Relaxed structures from a DFT study of the 180° domain wall on (10-10) in wurtzite Al0.417Ga0.583N

They can include metastable forms and reference structures, such as a clean host or a free molecule. Learned potentials proposed many of the starting structures, and made any amorphous part.

The alloy with the wall at one place (Al45Ga63N108), relaxed in r2SCAN+rVV10:
216
Lattice="10.1984 0 0.003 0 9.4336 -0.0003 0.0067 1.5731 24.5905" pbc="T T T"
N 2.786 2.277 0.91
N 7.856 5.422 0.937
N 7.913 8.524 0.938
Ga 4.768 2.261 0.967
N 7.932 2.298 0.999
Al 9.845 2.269 0.966
N 2.797 5.415 0.958
Ga 4.785 5.425 0.977
Ga 9.851 5.41 0.97
N 2.861 8.554 0.971
Al 4.769 8.56 0.967
Al 9.826 8.566 0.962
N 0.237 0.696 1.793
Ga 2.185 0.699 1.825
Ga 7.284 0.684 1.831
Ga 2.17 3.836 1.832
N 5.431 3.836 1.841
Al 7.315 3.859 1.83
Ga 2.174 6.994 1.836
N 5.42 7.03 1.822
Al 7.306 6.987 1.824
N 5.341 0.662 1.87
N 0.227 3.805 1.869
N 0.227 7.028 1.851
N 7.922 3.887 3.632
N 7.905 6.992 3.641
Al 9.808 6.988 3.646
N 2.849 0.701 3.665
Al 4.747 0.689 3.665
N 7.89 0.655 3.679
Ga 9.825 0.7 3.653
N 2.813 3.845 3.665
Ga 4.752 3.844 3.663
Al 9.817 3.845 3.66
N 2.824 6.985 3.668
Ga 4.763 6.999 3.655
N 0.214 5.422 4.503
Al 7.316 5.429 4.546
N 0.243 8.521 4.53
N 5.348 2.234 4.55
N 0.223 2.306 4.571
Ga 2.178 2.269 4.583
Ga 7.297 2.28 4.553
Ga 2.166 5.419 4.579
N 5.42 5.421 4.567
Al 7.292 8.54 4.561
Ga 2.187 8.561 4.583
N 5.394 8.594 4.559
N 2.768 2.271 6.441
Ga 4.715 2.268 6.381
N 7.969 2.274 6.373
Al 9.859 2.273 6.378
N 2.777 5.415 6.431
Ga 4.734 5.426 6.383
Ga 9.836 5.418 6.372
N 7.883 5.456 6.352
N 7.878 8.517 6.361
N 2.782 8.561 6.439
Ga 4.738 8.553 6.389
Ga 9.833 8.557 6.377
N 0.285 0.727 7.258
Al 2.183 0.698 7.309
N 5.358 0.702 7.299
Ga 7.297 0.699 7.28
N 0.287 3.816 7.258
Al 2.182 3.846 7.306
N 5.356 3.843 7.293
Ga 7.298 3.849 7.279
N 0.315 6.988 7.284
Al 2.203 6.987 7.312
N 5.383 6.985 7.344
Al 7.28 6.983 7.278
N 2.758 0.698 9.117
Ga 4.72 0.697 9.122
N 7.907 0.734 9.124
Ga 9.856 0.696 9.11
N 2.762 3.845 9.11
Ga 4.72 3.85 9.12
N 7.903 3.818 9.122
Ga 9.856 3.845 9.107
N 2.815 6.988 9.109
Al 4.722 6.983 9.113
N 7.907 6.978 9.055
Ga 9.856 6.99 9.113
N 0.31 2.269 10.017
Al 2.191 2.274 10
N 5.401 2.274 10.016
Al 7.29 2.277 10.006
N 0.322 5.419 10.015
Al 2.216 5.422 10.011
Ga 7.263 5.416 10.009
N 5.335 8.519 10.003
Al 2.194 8.55 10.001
Ga 7.28 8.555 9.993
N 5.308 5.456 10.051
N 0.299 8.56 10.054
N 2.796 2.305 11.792
Ga 4.741 2.287 11.846
N 7.889 2.318 11.799
Ga 9.836 2.269 11.843
N 2.821 5.421 11.82
N 7.914 5.382 11.847
Ga 9.853 5.425 11.846
N 2.779 8.52 11.802
Ga 4.722 8.536 11.85
N 7.976 8.545 11.807
Al 9.863 8.554 11.845
Al 4.721 5.422 11.857
N 0.311 3.841 12.696
Al 7.284 3.844 12.698
Al 2.217 3.856 12.679
N 5.365 3.888 12.721
N 5.325 6.949 12.749
N 0.273 7.023 12.726
Al 2.192 6.974 12.691
Ga 7.317 6.987 12.709
N 0.202 10.1 12.748
Ga 2.195 10.135 12.683
N 5.359 10.124 12.706
Ga 7.343 10.133 12.688
Ga 0.379 3.837 14.628
N 2.357 3.845 14.552
N 7.387 3.834 14.579
Al 5.469 3.853 14.605
Al 0.37 7.007 14.613
N 2.28 6.981 14.572
Al 5.476 6.984 14.623
Al 0.35 10.119 14.629
N 2.262 10.136 14.622
Ga 5.463 10.124 14.634
N 7.447 10.097 14.627
N 7.386 7.031 14.654
N 9.987 2.239 15.533
Ga 2.926 2.278 15.493
N 4.872 2.309 15.479
Ga 8.041 2.271 15.495
Ga 2.951 5.419 15.47
N 4.897 5.416 15.459
Ga 8.027 5.413 15.481
N 9.966 5.452 15.472
Ga 2.913 8.549 15.48
N 4.847 8.518 15.481
Al 8.056 8.559 15.49
N 9.951 8.554 15.504
Al 0.37 2.266 17.335
N 2.265 2.312 17.335
Ga 5.501 2.281 17.321
Ga 0.389 5.408 17.318
N 2.333 5.38 17.318
Ga 5.49 5.401 17.315
N 7.439 5.372 17.342
Al 0.36 8.574 17.308
N 2.249 8.555 17.309
Ga 5.511 8.563 17.307
N 7.462 8.604 17.288
N 7.452 2.271 17.364
Al 2.911 3.84 18.224
N 4.8 3.836 18.224
Al 8.052 3.833 18.229
N 9.947 3.81 18.246
Ga 2.925 6.988 18.225
N 4.873 6.991 18.216
Ga 8.04 6.995 18.222
N 9.986 7.019 18.208
Ga 2.903 10.136 18.218
N 4.848 10.133 18.212
Al 8.058 10.133 18.221
N 9.965 10.133 18.222
Al 0.39 3.838 20.03
Ga 5.475 3.843 20.043
N 7.424 3.845 20.007
N 2.291 3.877 20.01
Al 0.37 10.131 20.025
Ga 5.494 10.128 20.04
N 7.447 10.09 20.011
Ga 0.393 6.995 20.05
N 2.343 6.99 20.086
Ga 5.474 6.99 20.056
N 7.426 7.025 20.066
N 2.268 10.097 20.06
Ga 2.927 2.274 20.931
Ga 8.049 2.26 20.937
N 10.002 2.272 20.91
Al 2.908 5.407 20.938
N 4.801 5.412 20.945
Ga 8.057 5.419 20.944
Al 2.924 8.565 20.936
Al 8.042 8.567 20.947
N 9.927 8.6 20.922
N 4.88 2.262 20.99
N 10.005 5.374 20.966
N 4.812 8.571 20.956
N 2.281 5.371 22.731
N 2.303 8.569 22.717
N 7.382 2.237 22.779
Ga 0.383 2.28 22.777
N 2.317 2.305 22.778
Al 5.489 2.266 22.78
Al 0.388 5.401 22.771
Ga 5.475 5.405 22.766
N 7.409 5.45 22.778
Ga 0.362 8.568 22.764
Ga 5.507 8.575 22.776
N 7.461 8.562 22.753
N 4.839 3.804 23.614
Ga 8.006 3.845 23.644
Al 2.924 3.851 23.627
N 9.939 6.947 23.614
Ga 2.895 6.976 23.611
N 4.867 6.993 23.64
Al 8.02 6.997 23.641
Ga 2.932 10.137 23.628
Al 8.014 10.124 23.643
N 9.991 3.88 23.678
N 9.93 10.14 23.675
N 4.923 10.168 23.681

The alloy with the wall at one place (Al45Ga63N108), relaxed in r2SCAN+rVV10:
216
Lattice="10.1984 0 -0.0035 0 9.4336 -0.0002 -0.0091 1.5734 24.5905" pbc="T T T"
N 2.818 2.277 0.909
Al 4.733 2.269 0.94
N 2.779 5.413 0.944
N 2.807 8.554 0.902
Al 4.727 8.567 0.935
N 7.854 8.558 0.905
N 7.922 2.299 0.991
Al 9.828 2.288 0.969
Ga 4.759 5.405 0.964
N 7.919 5.385 0.981
Al 9.833 5.401 0.973
Ga 9.83 8.555 0.97
N 0.239 0.734 1.817
Ga 2.178 0.699 1.804
N 5.304 0.699 1.788
Ga 7.249 0.699 1.822
Ga 2.147 3.831 1.812
N 5.401 3.796 1.804
Al 7.291 3.841 1.832
Ga 2.159 6.997 1.822
N 5.337 7.029 1.811
Ga 7.278 6.986 1.842
N 0.204 3.841 1.854
N 0.21 6.951 1.874
Ga 4.712 0.684 3.647
N 2.793 3.845 3.644
Ga 4.734 3.847 3.639
N 7.902 3.88 3.628
Al 9.799 3.856 3.647
N 2.763 0.658 3.666
N 7.868 0.658 3.671
Ga 9.812 0.689 3.657
N 2.774 7.023 3.677
Ga 4.722 6.993 3.657
N 7.914 6.992 3.699
Al 9.81 6.983 3.672
N 0.211 2.31 4.538
N 5.407 5.42 4.549
Ga 2.159 2.266 4.566
N 5.332 2.266 4.559
Ga 7.278 2.283 4.557
N 0.181 5.411 4.559
Ga 2.139 5.418 4.558
Al 7.307 5.415 4.558
N 0.254 8.521 4.577
Al 7.291 8.546 4.569
Al 2.15 8.559 4.562
N 5.401 8.557 4.565
N 2.752 8.596 6.348
N 7.934 8.558 6.346
N 2.745 2.268 6.427
Ga 4.706 2.275 6.39
N 7.887 2.312 6.401
Ga 9.829 2.275 6.388
N 2.779 5.381 6.391
Ga 4.728 5.412 6.371
N 7.911 5.373 6.357
Al 9.812 5.412 6.365
Ga 4.706 8.556 6.376
Al 9.833 8.556 6.369
N 0.202 6.98 7.244
N 0.253 0.657 7.298
Al 2.153 0.691 7.278
N 5.344 0.693 7.288
Ga 7.282 0.7 7.279
Al 2.158 3.843 7.276
N 5.394 3.846 7.281
N 0.27 3.89 7.27
Al 7.279 3.853 7.283
Ga 2.155 6.992 7.276
N 5.321 6.987 7.329
Ga 7.273 6.976 7.269
N 2.767 0.654 9.069
Ga 4.711 0.686 9.119
N 7.945 0.73 9.113
Al 9.83 0.684 9.094
N 2.799 3.845 9.05
Ga 4.742 3.854 9.111
N 7.842 3.851 9.094
Ga 9.794 3.852 9.101
N 7.885 6.946 9.121
N 2.822 7.027 9.115
Al 4.716 6.983 9.121
Ga 9.817 6.992 9.109
Ga 2.179 2.263 9.948
N 0.2 2.24 9.958
N 5.398 2.263 9.967
Al 7.313 2.273 9.979
N 0.213 5.413 10.026
Ga 2.193 5.42 9.969
Al 7.266 5.404 9.979
N 5.343 5.457 10.003
N 5.324 8.522 9.977
N 0.25 8.593 9.99
Al 2.169 8.561 9.975
Ga 7.304 8.567 9.97
Ga 0.286 2.272 11.903
N 2.265 2.275 11.878
Ga 5.452 2.276 11.896
N 7.457 2.273 11.873
Al 0.33 5.415 11.901
N 2.237 5.415 11.903
Al 5.451 5.42 11.884
N 7.366 5.372 11.865
Ga 5.428 8.547 11.908
Al 0.331 8.561 11.882
N 2.251 8.555 11.855
N 7.404 8.597 11.911
N 4.834 3.881 12.744
N 9.942 6.991 12.719
Ga 2.893 3.845 12.77
Al 8.002 3.845 12.75
N 9.892 3.888 12.783
N 4.854 6.941 12.798
Ga 2.905 6.989 12.761
Ga 8 6.972 12.75
Ga 2.873 10.127 12.764
N 4.807 10.136 12.773
Al 8.017 10.145 12.754
N 9.907 10.084 12.791
Al 0.316 3.844 14.579
N 2.21 3.846 14.597
N 7.434 3.842 14.568
Ga 5.482 3.855 14.578
N 7.358 6.947 14.601
Ga 0.342 6.987 14.582
N 2.276 6.986 14.598
Al 5.46 6.978 14.588
Al 0.326 10.133 14.589
N 2.216 10.132 14.597
Ga 5.475 10.132 14.592
N 7.421 10.177 14.556
N 9.912 2.273 15.44
Ga 2.878 2.275 15.506
N 4.824 2.281 15.483
Al 8.012 2.284 15.475
Ga 2.899 5.406 15.513
N 4.846 5.442 15.478
Al 7.993 5.403 15.486
N 9.889 5.385 15.467
N 4.842 8.525 15.461
Ga 2.891 8.566 15.515
Ga 8.007 8.561 15.476
N 9.96 8.59 15.514
Ga 0.349 2.275 17.295
Ga 5.452 2.279 17.315
N 7.411 2.305 17.272
Ga 0.351 5.41 17.302
Ga 5.45 5.41 17.321
N 7.406 5.379 17.286
Al 0.368 8.561 17.307
Ga 5.431 8.557 17.309
N 7.366 8.563 17.3
N 2.301 2.277 17.366
N 2.305 5.408 17.371
N 2.266 8.56 17.371
Al 2.903 3.84 18.24
Al 7.983 3.841 18.209
N 9.875 3.843 18.224
Al 2.882 6.989 18.238
N 4.774 6.985 18.217
Ga 8.008 6.984 18.21
N 9.955 7.021 18.194
Al 2.881 10.134 18.234
N 4.775 10.138 18.211
Ga 8.009 10.139 18.209
N 9.954 10.099 18.193
N 4.797 3.84 18.259
Ga 0.37 3.846 20.039
N 2.324 3.835 20.039
Al 5.422 3.838 20.04
N 7.326 3.841 19.982
Ga 0.365 6.988 20.043
Ga 5.429 6.982 20.042
N 7.382 7.021 20.048
Ga 0.366 10.129 20.04
N 2.328 10.14 20.046
Ga 5.428 10.142 20.04
N 7.378 10.099 20.043
N 2.324 6.988 20.052
Al 2.913 2.274 20.941
Ga 7.981 2.274 20.936
N 9.925 2.276 20.95
Al 2.894 5.406 20.93
N 4.787 5.375 20.92
Ga 8.003 5.407 20.919
Al 2.894 8.566 20.929
N 4.777 8.563 20.945
Al 7.995 8.562 20.934
N 9.883 8.557 20.941
N 4.816 2.309 20.97
N 9.948 5.414 20.992
N 2.319 2.271 22.747
N 2.256 5.368 22.72
N 7.36 5.408 22.748
N 2.288 8.608 22.72
N 7.397 8.594 22.729
N 7.318 2.243 22.775
Ga 0.371 2.284 22.788
Al 5.425 2.275 22.771
Al 0.362 5.408 22.79
Ga 5.428 5.392 22.757
Ga 0.345 8.556 22.776
Ga 5.449 8.578 22.767
Al 2.891 3.837 23.615
N 4.808 3.807 23.65
Ga 7.972 3.83 23.641
Ga 2.853 6.986 23.598
N 4.829 6.986 23.626
Ga 7.981 6.994 23.631
Al 2.899 10.141 23.611
Al 7.97 10.137 23.622
N 9.88 10.138 23.626
N 4.813 10.17 23.645
N 9.966 3.878 23.681
N 9.982 6.95 23.682

The alloy with the wall at one place (Al45Ga63N108), relaxed in r2SCAN+rVV10:
216
Lattice="10.1984 0 0 0 9.4336 0 -0.0175 1.5728 24.5905" pbc="T T T"
N 2.819 2.277 0.906
Al 4.734 2.269 0.939
N 2.78 5.413 0.941
N 2.808 8.554 0.899
Al 4.728 8.568 0.934
N 7.855 8.559 0.904
N 7.923 2.299 0.99
Al 9.829 2.288 0.97
Ga 4.76 5.405 0.963
N 7.92 5.385 0.979
Al 9.834 5.402 0.974
Ga 9.831 8.556 0.971
N 0.24 0.734 1.814
Ga 2.179 0.699 1.801
N 5.305 0.7 1.786
Ga 7.25 0.699 1.82
Ga 2.148 3.831 1.808
N 5.402 3.796 1.803
Al 7.291 3.842 1.83
Ga 2.16 6.997 1.819
N 5.338 7.029 1.81
Ga 7.278 6.986 1.839
N 0.205 3.842 1.851
N 0.211 6.952 1.871
Ga 4.716 0.684 3.648
N 2.795 3.844 3.64
Ga 4.737 3.848 3.641
N 7.904 3.881 3.627
Al 9.801 3.857 3.649
N 2.766 0.659 3.662
N 7.87 0.659 3.67
Ga 9.815 0.689 3.66
N 2.776 7.023 3.673
Ga 4.725 6.993 3.657
N 7.915 6.991 3.697
Al 9.813 6.984 3.673
N 0.214 2.31 4.533
Ga 2.139 5.417 4.547
N 5.409 5.42 4.549
Ga 2.16 2.266 4.559
N 5.332 2.267 4.561
Ga 7.275 2.284 4.551
N 0.183 5.413 4.555
Al 7.306 5.416 4.553
N 0.256 8.521 4.575
Al 7.29 8.545 4.561
Al 2.15 8.56 4.553
N 5.403 8.557 4.564
N 2.764 8.599 6.339
N 7.946 8.559 6.339
N 2.755 2.27 6.424
Ga 4.703 2.277 6.399
N 7.898 2.312 6.395
Ga 9.829 2.273 6.391
N 2.795 5.376 6.38
Ga 4.734 5.414 6.379
N 7.919 5.374 6.355
Al 9.809 5.416 6.369
Ga 4.709 8.554 6.382
Al 9.835 8.555 6.377
Ga 7.308 0.7 7.243
Al 2.164 3.845 7.247
N 0.26 3.89 7.225
N 0.19 6.979 7.224
Ga 2.183 6.989 7.23
N 0.248 0.659 7.263
Al 2.167 0.692 7.253
N 5.334 0.694 7.26
N 5.398 3.846 7.253
Al 7.304 3.852 7.267
N 5.323 6.988 7.304
Ga 7.314 6.978 7.251
N 2.259 0.659 9.137
N 2.292 3.85 9.116
Al 0.339 0.689 9.154
Ga 5.416 0.681 9.185
N 7.392 0.731 9.184
N 7.445 3.844 9.156
Ga 0.303 3.852 9.169
Ga 5.447 3.858 9.184
Ga 0.304 6.99 9.174
N 2.283 7.02 9.161
Al 5.436 6.989 9.179
N 7.354 6.958 9.206
N 9.893 2.228 10.01
Ga 2.879 2.263 10.014
Al 8.006 2.279 10.03
Ga 2.901 5.422 10.027
Al 7.981 5.403 10.048
N 4.77 8.517 10.037
Al 2.877 8.563 10.025
Ga 8.004 8.567 10.047
N 4.814 2.276 10.052
N 9.869 5.419 10.094
N 4.849 5.455 10.078
N 9.941 8.601 10.067
N 2.215 5.413 11.848
N 7.355 5.37 11.842
N 2.242 8.556 11.813
Ga 0.317 2.267 11.867
N 2.255 2.273 11.851
Ga 5.48 2.277 11.869
N 7.445 2.274 11.854
Al 0.327 5.415 11.867
Al 5.461 5.419 11.864
Ga 5.446 8.544 11.866
Al 0.344 8.563 11.862
N 7.386 8.597 11.894
N 4.838 3.88 12.743
N 9.945 6.992 12.721
Ga 2.885 3.85 12.767
Al 7.998 3.845 12.76
N 9.897 3.882 12.777
N 4.856 6.943 12.79
Ga 2.894 6.985 12.754
Ga 7.992 6.971 12.763
Ga 2.874 10.125 12.765
N 4.817 10.134 12.763
Al 8.012 10.144 12.765
N 9.909 10.087 12.79
Al 0.311 3.843 14.569
N 2.208 3.848 14.59
N 7.431 3.842 14.57
Ga 5.475 3.854 14.573
N 7.353 6.947 14.604
Ga 0.337 6.986 14.576
N 2.273 6.985 14.59
Al 5.453 6.979 14.58
Al 0.322 10.134 14.581
N 2.215 10.131 14.591
Ga 5.468 10.13 14.582
N 7.418 10.177 14.558
N 9.911 2.273 15.442
Ga 2.877 2.275 15.501
N 4.822 2.28 15.481
Al 8.011 2.284 15.477
Ga 2.898 5.407 15.51
N 4.843 5.443 15.476
Al 7.991 5.402 15.488
N 9.886 5.383 15.468
N 4.84 8.525 15.459
Ga 2.89 8.565 15.511
Ga 8.006 8.561 15.478
N 9.958 8.591 15.516
Ga 0.347 2.275 17.292
Ga 5.45 2.278 17.312
N 7.409 2.305 17.272
Ga 0.349 5.409 17.298
Ga 5.448 5.411 17.318
N 7.404 5.379 17.286
Al 0.366 8.561 17.303
Ga 5.428 8.557 17.306
N 7.364 8.563 17.3
N 2.3 2.278 17.361
N 2.303 5.409 17.366
N 2.265 8.56 17.366
Al 2.902 3.84 18.236
Al 7.982 3.84 18.208
N 9.874 3.843 18.225
Al 2.881 6.989 18.235
N 4.772 6.985 18.215
Ga 8.007 6.983 18.209
N 9.954 7.021 18.195
Al 2.88 10.134 18.23
N 4.774 10.137 18.209
Ga 8.008 10.139 18.209
N 9.954 10.099 18.194
N 4.795 3.84 18.257
Ga 0.369 3.846 20.037
N 2.323 3.835 20.036
Al 5.421 3.838 20.037
N 7.325 3.841 19.981
Ga 0.365 6.988 20.041
N 2.323 6.988 20.048
Ga 5.428 6.982 20.04
N 7.381 7.021 20.047
Ga 0.365 10.129 20.038
N 2.327 10.14 20.042
Ga 5.427 10.142 20.038
N 7.378 10.099 20.042
Al 2.913 2.274 20.938
Ga 7.98 2.274 20.935
Al 2.893 5.406 20.928
N 4.787 5.375 20.918
Ga 8.002 5.407 20.918
Al 2.894 8.566 20.927
N 4.776 8.563 20.944
Al 7.995 8.562 20.933
N 9.883 8.557 20.942
N 4.815 2.309 20.968
N 9.924 2.276 20.951
N 9.948 5.414 20.993
N 2.319 2.271 22.744
N 2.256 5.368 22.717
N 7.36 5.408 22.747
N 2.288 8.609 22.717
N 7.397 8.594 22.727
N 7.318 2.243 22.774
Ga 0.37 2.284 22.786
Al 5.424 2.275 22.769
Al 0.362 5.408 22.788
Ga 5.428 5.393 22.755
Ga 0.345 8.556 22.774
Ga 5.449 8.579 22.765
Al 2.891 3.837 23.613
N 4.808 3.807 23.648
Ga 7.972 3.83 23.64
Ga 2.854 6.987 23.595
N 4.83 6.987 23.624
Ga 7.981 6.994 23.629
Al 2.899 10.141 23.608
Al 7.97 10.138 23.62
N 9.88 10.139 23.627
N 4.814 10.17 23.643
N 9.966 3.878 23.682
N 9.982 6.95 23.683

The alloy with the wall at one place (Al45Ga63N108), relaxed in r2SCAN+rVV10:
216
Lattice="10.1984 0 0 0 9.4336 0 -0.0175 1.5728 24.5905" pbc="T T T"
N 2.829 2.278 0.913
Al 4.744 2.27 0.944
N 2.79 5.414 0.948
N 2.818 8.555 0.906
Al 4.738 8.568 0.938
N 7.865 8.559 0.911
N 7.933 2.3 0.996
Al 9.839 2.289 0.977
Ga 4.77 5.406 0.967
N 7.93 5.385 0.986
Al 9.844 5.402 0.981
Ga 9.841 8.556 0.978
N 0.251 0.735 1.822
Ga 2.189 0.699 1.809
N 5.315 0.7 1.791
Ga 7.261 0.7 1.827
Ga 2.159 3.832 1.816
N 5.412 3.797 1.807
Al 7.302 3.842 1.837
Ga 2.171 6.998 1.827
N 5.348 7.03 1.814
Ga 7.29 6.986 1.847
N 0.215 3.842 1.859
N 0.221 6.952 1.879
N 2.806 3.846 3.648
Ga 4.746 3.849 3.642
N 7.914 3.881 3.633
N 2.776 0.659 3.67
Ga 4.725 0.685 3.65
N 7.881 0.659 3.676
Ga 9.824 0.69 3.666
Al 9.811 3.857 3.656
N 2.786 7.024 3.681
Ga 4.734 6.994 3.659
N 7.926 6.993 3.704
Al 9.823 6.984 3.681
N 0.224 2.311 4.544
Ga 2.173 2.267 4.57
N 5.345 2.267 4.562
Ga 7.291 2.283 4.563
N 0.194 5.412 4.565
Ga 2.153 5.419 4.563
N 5.42 5.42 4.551
Al 7.321 5.417 4.564
N 0.267 8.522 4.584
Al 7.304 8.547 4.575
Al 2.163 8.56 4.567
N 5.414 8.557 4.568
N 2.759 2.269 6.43
Ga 4.718 2.277 6.39
N 7.901 2.312 6.406
Ga 9.841 2.276 6.396
N 2.793 5.381 6.395
Ga 4.741 5.413 6.371
N 7.925 5.374 6.362
Al 9.825 5.414 6.374
N 2.765 8.598 6.352
Ga 4.719 8.557 6.377
N 7.949 8.56 6.35
Al 9.845 8.556 6.378
N 0.265 0.657 7.306
Al 2.168 0.693 7.286
N 5.359 0.695 7.287
Ga 7.3 0.7 7.291
Al 2.175 3.844 7.287
N 5.409 3.848 7.283
N 0.284 3.891 7.276
Al 7.296 3.855 7.292
N 0.217 6.981 7.253
Ga 2.174 6.993 7.286
N 5.337 6.987 7.328
Ga 7.292 6.978 7.281
N 2.77 0.659 9.075
Ga 4.723 0.689 9.108
N 7.951 0.731 9.126
Al 9.847 0.685 9.103
N 2.803 3.844 9.059
Ga 4.756 3.858 9.107
N 7.852 3.85 9.102
Ga 9.814 3.853 9.105
N 2.832 7.027 9.12
Al 4.739 6.982 9.114
N 7.894 6.951 9.13
Ga 9.836 6.995 9.115
N 0.229 2.24 9.992
Ga 2.171 2.265 9.986
N 5.404 2.265 9.996
Al 7.298 2.275 10
Ga 2.192 5.419 10.003
Al 7.275 5.406 10.013
N 5.374 5.46 10.035
N 5.35 8.523 9.993
N 0.274 8.596 10.036
Al 2.174 8.563 9.996
Ga 7.289 8.568 10.013
N 0.251 5.415 10.061
N 2.819 2.272 11.821
Ga 4.762 2.279 11.829
N 7.861 2.276 11.812
Ga 9.808 2.268 11.844
N 2.881 5.408 11.822
Al 4.765 5.423 11.832
N 7.931 5.375 11.793
Al 9.818 5.414 11.841
Ga 4.739 8.544 11.837
N 2.799 8.566 11.778
Al 9.837 8.563 11.833
N 7.949 8.593 11.851
Al 7.315 3.842 12.694
N 0.205 3.878 12.729
Ga 2.196 3.854 12.707
N 5.403 3.884 12.668
N 0.208 6.985 12.669
Ga 2.202 6.982 12.685
N 5.334 6.953 12.736
Ga 7.327 6.976 12.696
N 0.2 10.099 12.743
Ga 2.186 10.127 12.706
N 5.408 10.124 12.684
Al 7.318 10.144 12.697
Al 0.311 3.841 14.614
N 2.22 3.849 14.646
N 7.451 3.843 14.584
Ga 5.458 3.857 14.604
N 7.373 6.949 14.645
Ga 0.302 6.986 14.618
N 2.271 6.985 14.617
Al 5.459 6.981 14.61
Al 0.322 10.139 14.625
N 2.232 10.134 14.643
Ga 5.455 10.128 14.616
N 7.443 10.176 14.58
Ga 2.888 2.277 15.51
N 4.823 2.28 15.485
Al 8.022 2.286 15.467
N 9.912 2.275 15.457
Ga 2.904 5.414 15.509
N 4.842 5.446 15.48
Al 7.999 5.396 15.485
N 9.884 5.38 15.483
N 4.838 8.524 15.464
Ga 2.896 8.559 15.509
Ga 8.013 8.568 15.476
N 9.955 8.595 15.531
Ga 0.359 2.276 17.308
Ga 5.464 2.279 17.322
N 7.418 2.306 17.273
Ga 0.361 5.41 17.313
Ga 5.458 5.412 17.326
N 7.41 5.378 17.291
Al 0.377 8.562 17.317
Ga 5.439 8.558 17.317
N 7.371 8.565 17.305
N 2.308 2.278 17.375
N 2.312 5.411 17.375
N 2.273 8.559 17.374
Al 2.909 3.842 18.242
Al 7.989 3.84 18.211
N 9.882 3.844 18.234
Al 2.888 6.99 18.242
N 4.78 6.985 18.22
Ga 8.012 6.984 18.211
N 9.96 7.021 18.203
Al 2.887 10.133 18.236
N 4.781 10.139 18.212
Ga 8.015 10.141 18.211
N 9.961 10.1 18.203
N 4.804 3.84 18.26
Ga 0.378 3.846 20.046
N 2.332 3.837 20.044
Al 5.43 3.838 20.043
N 7.333 3.841 19.986
Ga 0.373 6.989 20.049
Ga 5.437 6.983 20.045
Ga 0.374 10.13 20.046
Ga 5.437 10.143 20.043
N 7.386 10.1 20.047
N 2.331 6.989 20.056
N 7.389 7.022 20.052
N 2.336 10.14 20.05
Al 2.922 2.275 20.944
Ga 7.989 2.275 20.94
Al 2.902 5.407 20.935
N 4.796 5.376 20.923
Ga 8.011 5.408 20.923
Al 2.902 8.567 20.934
N 4.785 8.563 20.948
Al 8.003 8.563 20.938
N 9.891 8.558 20.95
N 4.824 2.31 20.973
N 9.933 2.276 20.959
N 9.956 5.415 21
N 2.265 5.369 22.724
N 2.297 8.609 22.724
N 7.407 8.595 22.733
N 7.327 2.243 22.78
Ga 0.38 2.284 22.793
N 2.328 2.271 22.751
Al 5.434 2.276 22.774
Al 0.371 5.409 22.795
Ga 5.437 5.393 22.76
N 7.37 5.409 22.752
Ga 0.354 8.557 22.781
Ga 5.458 8.579 22.77
Al 2.9 3.838 23.619
Ga 7.981 3.831 23.646
Ga 2.863 6.987 23.602
N 4.839 6.987 23.629
Ga 7.991 6.994 23.635
Al 2.908 10.142 23.615
Al 7.98 10.138 23.627
N 9.89 10.139 23.635
N 4.823 10.17 23.648
N 4.817 3.807 23.653
N 9.976 3.879 23.689
N 9.991 6.951 23.691
